Relaxed surfaces of LaPdMg (P-62m)

Miller indices refer to the conventional cell with roughly a = 7.8 Å, c = 4.2 Å. A slab's termination, or an adsorbate's site, needn't be the most stable one. Unless it was free, the lattice is the bulk crystal's, which may come from another functional.

A (11-20) slab (9 La, 9 Mg and 9 Pd atoms), relaxed in r2SCAN with the first 9 atoms held:
27
Lattice="4.1434 0 0 0 13.4488 0 0 0 26.1154" pbc="T T F"
Mg 2.072 5.159 11.702
Mg 2.072 8.289 11.702
Pd 2.072 2.241 12.606
Pd 0 6.724 12.606
Pd 2.072 11.207 12.606
La 0 0 13.242
La 0 3.913 14.229
La 0 9.535 14.229
Mg 2.072 6.724 14.413
Mg 2.072 1.602 7.87
Mg 2.072 11.847 7.87
Pd 0 0 8.826
Pd 2.072 4.439 9.034
Pd 2.072 9.01 9.034
La 0 6.724 9.289
La 0 2.83 10.384
La 0 10.619 10.384
Mg 2.072 0 10.561
Mg 2.072 1.583 15.575
Mg 2.072 11.866 15.575
Pd 0 0 16.469
Pd 2.072 4.446 16.477
Pd 2.072 9.003 16.477
La 0 6.724 17.076
La 0 2.905 17.937
La 0 10.544 17.937
Mg 2.072 0 18.216

A (11-20) slab (18 La, 18 Mg and 18 Pd atoms), relaxed in r2SCAN with the first 24 atoms held:
54
Lattice="4.1434 0 0 0 26.8977 0 0 0 27.287" pbc="T T F"
La 0 3.913 11.518
La 0 9.535 11.518
La 0 17.362 11.518
La 0 22.984 11.518
Mg 2.072 6.724 11.702
Mg 2.072 20.173 11.702
Mg 2.072 1.565 12.874
Mg 2.072 11.884 12.874
Mg 2.072 15.014 12.874
Mg 2.072 25.333 12.874
Pd 0 0 13.778
Pd 2.072 4.483 13.778
Pd 2.072 8.966 13.778
Pd 0 13.449 13.778
Pd 2.072 17.932 13.778
Pd 2.072 22.415 13.778
La 0 6.724 14.414
La 0 20.173 14.414
La 0 2.811 15.401
La 0 10.638 15.401
La 0 16.26 15.401
La 0 24.087 15.401
Mg 2.072 0 15.585
Mg 2.072 13.449 15.585
Mg 2.072 26.725 8.025
Mg 2.072 5.117 8.996
Mg 2.072 8.31 9.011
Mg 2.072 18.601 9.003
Mg 2.072 21.789 8.99
Pd 0 6.695 9.962
Pd 0 20.202 9.961
Pd 2.072 2.146 10.07
Pd 2.072 24.719 10.067
Pd 2.072 11.158 10.2
Pd 2.072 15.74 10.203
La 0 13.448 10.464
La 0 0.003 10.632
Mg 2.072 8.31 16.748
Mg 2.072 18.644 16.703
Mg 2.072 21.7 16.708
Mg 2.072 5.139 16.75
Pd 0 20.173 17.48
Pd 2.072 2.214 17.649
Pd 0 6.726 17.648
Pd 2.072 11.228 17.648
Pd 2.072 15.889 17.69
Pd 2.072 24.455 17.693
La 0 13.574 18.261
La 0 26.767 18.271
La 0 17.537 19.047
La 0 3.772 19.086
La 0 9.673 19.083
La 0 22.806 19.056
Mg 2.072 6.72 19.392

A (11-21) slab (12 La, 12 Mg and 12 Pd atoms), relaxed in r2SCAN with the first 18 atoms held:
36
Lattice="8.801 0 0 -1.4746 8.6766 0 0 0 25.6534" pbc="T T F"
Mg 3.603 4.267 10.653
Pd 5.376 6.367 10.751
La 1.432 1.696 11.215
Mg 7.029 0.327 11.508
Mg -0.856 6.984 11.508
La 6.808 3.705 11.935
La 2.512 7.332 11.935
Pd 4.401 1.737 12.167
Pd 0.975 4.629 12.167
Mg 5.554 6.577 13.486
Pd 0 0 13.584
La 3.382 4.006 14.048
Mg 2.57 0.617 14.341
Mg 0.178 2.637 14.341
La 5.937 0.966 14.768
La -0.043 6.015 14.768
Pd 6.351 4.047 15
Pd 2.926 6.939 15
Mg 1.558 1.845 7.847
Pd 3.245 3.843 8.188
La 6.773 8.021 8.549
Mg 5.913 4.57 8.591
Mg 3.514 6.595 8.591
La 4.795 1.39 9.164
La 0.567 4.96 9.164
Pd 7.781 2.188 9.348
Pd 0.853 8.038 9.348
Mg 0.168 0.199 16.404
Pd 1.974 2.338 16.381
La 5.36 6.348 16.81
Mg 4.511 2.894 17.213
Mg 2.097 4.932 17.213
Pd 6.315 0.712 17.521
La 7.944 3.263 17.509
Pd -0.356 6.345 17.521
La 1.885 8.378 17.509

A (10-10) slab (6 La, 6 Mg and 6 Pd atoms), relaxed in r2SCAN with the first 7 atoms held:
18
Lattice="4.1434 0 0 0 7.7647 0 0 0 28.4124" pbc="T T F"
Pd 0 0 12.303
La 0 3.246 12.303
Mg 2.072 5.958 12.303
Mg 2.072 0.904 13.868
Pd 2.072 3.882 14.544
La 0 6.142 15.114
La 0 2.259 16.216
Pd 2.072 0.161 8.2
La 0 2.229 8.456
La 0 6.133 9.471
Pd 2.072 3.855 10.114
Mg 2.072 0.906 10.764
Pd 2.072 7.733 16.94
Mg 2.072 4.79 17.4
La 0 7.016 18.94
Mg 2.072 2.094 18.989
Pd 0 3.922 18.961
Mg 2.072 4.575 20.562

A (20-21) slab (12 La, 12 Mg and 12 Pd atoms), relaxed in r2SCAN with the first 15 atoms held:
36
Lattice="7.7647 0 0 3.8823 10.6718 0 0 0 25.2128" pbc="T T F"
Pd 3.882 6.238 11.301
La 5.505 8.901 11.308
Mg 6.861 0.623 11.646
La 4.519 3.217 11.736
Pd 7.765 3.217 11.736
Mg 6.861 5.812 11.826
Pd 3.882 0.196 12.171
La 9.388 8.206 12.164
Mg 1.807 4.826 13.042
La 1.623 1.446 13.919
Pd 3.882 9.456 13.912
Mg 6.861 3.84 14.257
La 4.519 6.435 14.347
Pd 7.765 6.435 14.347
Mg 6.861 9.029 14.437
Mg 5.603 9.113 7.967
La 5.496 5.699 8.852
Pd 4.053 2.982 8.987
Mg 10.624 8.041 8.972
Mg 6.846 2.506 9.19
La 8.452 10.657 9.193
Pd 11.556 10.52 9.306
Pd 7.68 7.649 9.514
La 9.383 5.011 9.629
Mg 1.806 1.605 10.259
La 5.487 0.78 14.829
Pd 3.888 3.432 14.9
Mg 9.543 8.046 15.79
Pd 7.88 2.169 16.383
La 9.427 4.69 16.483
Pd 7.579 9.807 16.741
Mg 6.811 7.155 16.88
La 4.512 9.722 16.894
Mg 2.897 1.625 17.097
Pd 4.071 6.673 17.096
La 5.577 3.919 17.289

A (21-30) slab (12 La, 12 Mg and 12 Pd atoms), relaxed in r2SCAN with the first 16 atoms held:
36
Lattice="4.1434 0 0 0 20.5435 0 0 0 24.9592" pbc="T T F"
La 0 16.274 10.577
Mg 2.072 1.366 10.873
Pd 2.072 4.402 11.209
Mg 2.072 13.548 11.289
La 0 6.724 11.41
Mg 2.072 18.836 11.464
La 0 10.753 11.639
Pd 0 0 12.056
Pd 2.072 16.141 12.903
La 0 3.067 13.118
Mg 2.072 8.703 13.415
Mg 2.072 0.342 13.831
Pd 2.072 11.739 13.75
Mg 2.072 5.629 14.006
La 0 14.06 13.952
La 0 18.09 14.181
Pd 2.072 1.356 8.225
La 0 8.954 8.196
Mg 2.072 14.73 8.281
Mg 2.072 6.21 8.799
La 0 19.84 8.809
Mg 2.072 11.697 8.862
Pd 2.072 17.596 8.979
La 0 3.356 9.113
Pd 0 13.315 9.54
Pd 2.072 8.865 10.191
Pd 0 7.335 14.606
Pd 2.072 2.88 15.458
La 0 10.467 15.518
Pd 2.072 19.187 15.976
Mg 2.072 7.597 16.322
La 0 0.683 16.486
Mg 2.072 16.443 16.474
La 0 4.642 16.584
Pd 0 14.76 16.579
Mg 2.072 13.152 16.672

A (21-31) slab (15 La, 15 Mg and 15 Pd atoms), relaxed in r2SCAN with the first 17 atoms held:
45
Lattice="8.801 0 0 0.476 11.3461 0 0 0 26.1172" pbc="T T F"
La 7.284 9.883 11.602
La 3.382 0.663 11.798
Pd 6.351 1.616 11.792
Pd 3.901 5.889 12.153
Mg 4.079 8.631 12.228
Pd 1.451 10.161 12.514
Mg 2.129 3.832 12.582
Mg 6.471 6.676 12.732
La 1.038 7.119 13.059
La 8.758 1.482 13.769
La 5.333 3.607 13.964
Pd 8.302 4.56 13.958
Pd 5.852 8.833 14.319
Mg 5.554 0.229 14.394
Pd 2.926 1.76 14.68
Mg 4.079 6.776 14.749
Mg 8.421 9.62 14.898
Mg 0.178 2.928 8.036
Pd 8.671 0.033 8.211
Mg 7.511 9.271 8.302
Mg 2.502 0.837 8.45
Pd 6.477 4.07 8.527
La 6.029 1.232 8.812
La 5.397 6.924 9.504
La 1.895 9.17 9.692
Pd 4.862 9.963 9.656
Mg 1.969 5.611 9.952
Pd 1.906 2.9 10.075
Mg 4.444 3.748 10.39
Pd 8.237 7.26 10.353
Mg 0.159 0.933 10.573
La 7.821 4.187 10.973
La 2.982 10.047 15.191
La 1.958 4.449 15.839
La 7.291 6.539 16.116
Pd 1.456 7.542 16.133
Pd 7.337 0.383 16.48
Mg 7.441 3.101 16.646
Pd 4.938 4.75 16.657
Mg 5.964 9.7 16.957
Mg 1.08 1.187 17.073
La 4.464 1.619 17.326
La 3.792 7.228 17.948
Pd 3.328 10.398 17.949
La 0.486 9.545 18.097
